Relaxed point defects in GaV3O9 (C2/c)

Each is one defect in a periodic cell, named by the atoms that it adds and removes. Nearby atoms may have rearranged, and its site needn't be the most stable one. Unless it was free, the lattice is the bulk crystal's, which may come from another functional.

One V vacancy (Ga8O72V23, net moment 1 μB), relaxed in r2SCAN+U:
103
Lattice="-5.8182 -6.9406 8.0681 11.6364 0 -16.1362 13.9358 13.8811 -0.0147" pbc="T T T"
V 17.094 6.784 -14.172
O 12.317 1.546 -14.018
O 15.815 5.633 -13.762
V 15.065 4.066 -13.497
O 17.447 7.862 -12.973
O 8.953 -0.007 -12.259
Ga 19.074 8.599 -12.071
O 20.659 9.461 -11.247
O 19.217 7.009 -11.095
O 8.446 -2.277 -10.697
O 11.023 -1.145 -10.69
V 9.385 -0.778 -10.735
O 12.466 3.875 -10.657
O 17.915 9.456 -10.727
O 15.54 8.028 -10.242
V 21.15 10.516 -10.081
V 14.189 6.937 -10.005
O 12.944 1.255 -9.72
O 19.787 11.517 -9.604
O 8.983 0.199 -9.466
V 12.1 2.791 -9.458
O 17.257 5.629 -9.546
O 10.463 2.546 -9.384
O 15.924 3.296 -9.195
O 14.575 5.746 -8.933
O 7.878 -4.172 -8.762
O 19.224 7.066 -8.36
Ga 9.269 1.673 -8.092
Ga 16.223 4.992 -8.126
O 12.659 3.337 -7.89
O 10.788 0.667 -7.462
O 17.817 11.505 -7.265
O 5.745 -4.334 -6.97
O 16.418 6.561 -6.918
O 8.106 0.762 -6.787
V 6.455 0.625 -6.68
O 9.616 3.136 -6.713
O 15.038 4.235 -6.728
V 13.394 4.152 -6.517
O 12.658 5.778 -6.535
V 18.315 10.332 -6.202
V 11.292 6.751 -6.039
O 17.052 9.129 -5.948
V 16.254 7.589 -5.635
O 6.042 -0.428 -5.473
V 9.243 4.073 -5.403
O 10.096 5.636 -5.389
O 14.637 7.857 -5.341
O 7.623 -2.683 -5.199
O 13.022 3.33 -5.129
O 11.85 7.832 -4.918
O 4.932 -2.908 -4.747
Ga 6.326 -1.761 -4.037
Ga 13.436 8.655 -4.023
O 9.756 3.301 -3.916
O 7.789 -0.645 -3.352
O 14.92 9.549 -3.191
O 5.062 -0.777 -2.905
O 13.639 7.015 -2.924
O 6.979 3.436 -2.677
O 12.199 9.342 -2.654
V 3.426 -0.692 -2.641
O 2.83 -2.302 -2.366
V 10.471 2.676 -2.435
V 1.451 -3.342 -1.91
V 13.238 6.186 -1.547
O 14.137 11.585 -1.463
O 3.087 0.344 -1.366
O 11.584 6.077 -1.401
O 4.806 2.638 -1.284
V 6.469 2.633 -1.298
O 7.063 1.001 -1.241
O 10.165 3.695 -1.16
O 8.817 6.072 -0.899
O 1.938 -4.286 -0.614
Ga 3.564 1.783 -0.153
O 13.917 7.02 -0.161
Ga 10.411 5.311 -0.037
O 7.049 3.428 0.132
O 4.73 0.586 0.74
O 11.952 11.053 0.784
O 10.604 6.914 1.109
O 3.706 2.971 1.4
O 9.315 4.486 1.376
O 1.514 0.897 1.535
V 7.685 4.247 1.568
O 6.885 5.812 1.628
O -0.114 -4.738 1.676
V -1.43 -3.667 2.096
V 10.258 7.709 2.525
O 8.629 8.002 2.61
O 11.19 9.218 2.67
O 1.777 -2.624 2.767
O 7.35 3.314 2.89
O -0.879 -2.606 3.286
O 10.758 6.763 3.916
O 4.132 3.508 4.143
Ga 0.632 -2.1 4.265
O 1.894 -0.753 4.626
O 3.916 1.013 5.361
V 4.733 2.59 5.52
V 2.531 0.115 5.916
V 7.255 6.168 6.504
